Relaxed surfaces of NbTaC2 (C2/m)

Miller indices refer to the conventional cell with roughly a = 10.5 Å, b = 3.2 Å, c = 5.5 Å, beta = 100.0°. A slab's termination, or an adsorbate's site, needn't be the most stable one. Unless it was free, the lattice is the bulk crystal's, which may come from another functional.

A (31-1) slab (20 C, 10 Nb and 10 Ta atoms), relaxed in r2SCAN:
40
Lattice="6.3272 0 0 3.1621 6.3225 0 0 0 23.8782" pbc="T T F"
C 3.166 0.005 7.439
C 6.329 0.013 7.384
C 3.187 3.148 7.382
C 6.308 3.157 7.439
Nb 1.583 1.58 7.583
Ta 4.747 1.581 7.6
Ta 4.742 4.742 7.603
Nb 7.916 4.74 7.602
C 1.58 1.58 9.685
C 4.745 1.582 9.688
Nb 3.151 3.21 9.697
Ta 6.337 3.173 9.717
C 4.775 4.74 9.684
C 7.876 4.744 9.723
Nb 3.163 6.272 9.709
Ta 6.325 6.311 9.711
C 3.183 0.001 11.927
Ta 4.737 1.59 11.948
C 3.16 3.163 11.939
C 6.323 3.163 11.939
Ta 7.909 4.735 11.93
Nb 4.73 4.753 11.899
C 6.301 0.002 11.951
Nb 1.589 1.572 11.979
Ta 6.321 0.014 14.167
Nb 3.156 0.053 14.17
C 1.544 1.585 14.194
C 4.771 1.581 14.155
Nb 3.168 3.115 14.181
Ta 6.31 3.152 14.161
C 4.739 4.745 14.194
C 7.901 4.743 14.19
Ta 1.577 1.583 16.276
Nb 4.73 1.585 16.277
Nb 4.736 4.745 16.295
Ta 7.899 4.744 16.278
C 6.338 3.169 16.44
C 9.48 6.321 16.439
C 3.132 3.177 16.496
C 6.317 6.313 16.494

A (101) slab (20 C, 10 Nb and 10 Ta atoms), relaxed in r2SCAN:
40
Lattice="3.1615 0 0 0 12.6502 0 0 0 23.8793" pbc="T T F"
C 0 3.155 7.425
C 0 6.369 7.395
C 0 9.488 7.399
C 0 12.637 7.426
Nb 1.581 1.582 7.579
Nb 1.581 4.761 7.596
Ta 1.581 7.917 7.604
Ta 1.581 11.064 7.609
C 1.581 1.586 9.685
Ta 0 3.193 9.699
C 1.581 4.719 9.721
Nb 0 6.276 9.692
C 1.581 7.907 9.686
Nb 0 9.533 9.726
C 1.581 11.101 9.686
Ta 0 12.636 9.728
C 0 0 11.94
C 0 3.191 11.923
Ta 1.581 4.752 11.937
C 0 6.325 11.94
Ta 1.581 7.899 11.942
Nb 1.581 11.058 11.893
Nb 1.581 1.592 11.986
C 0 9.459 11.957
Ta 0 0.015 14.151
C 1.581 1.549 14.193
Nb 0 3.118 14.153
C 1.581 4.743 14.194
Nb 0 6.374 14.187
C 1.581 7.931 14.159
Ta 0 9.457 14.18
C 1.581 11.064 14.194
Ta 1.581 1.586 16.271
Ta 1.581 4.733 16.275
Nb 1.581 7.889 16.283
Nb 1.581 11.068 16.3
C 0 0.013 16.453
C 0 3.162 16.48
C 0 6.282 16.484
C 0 9.495 16.454
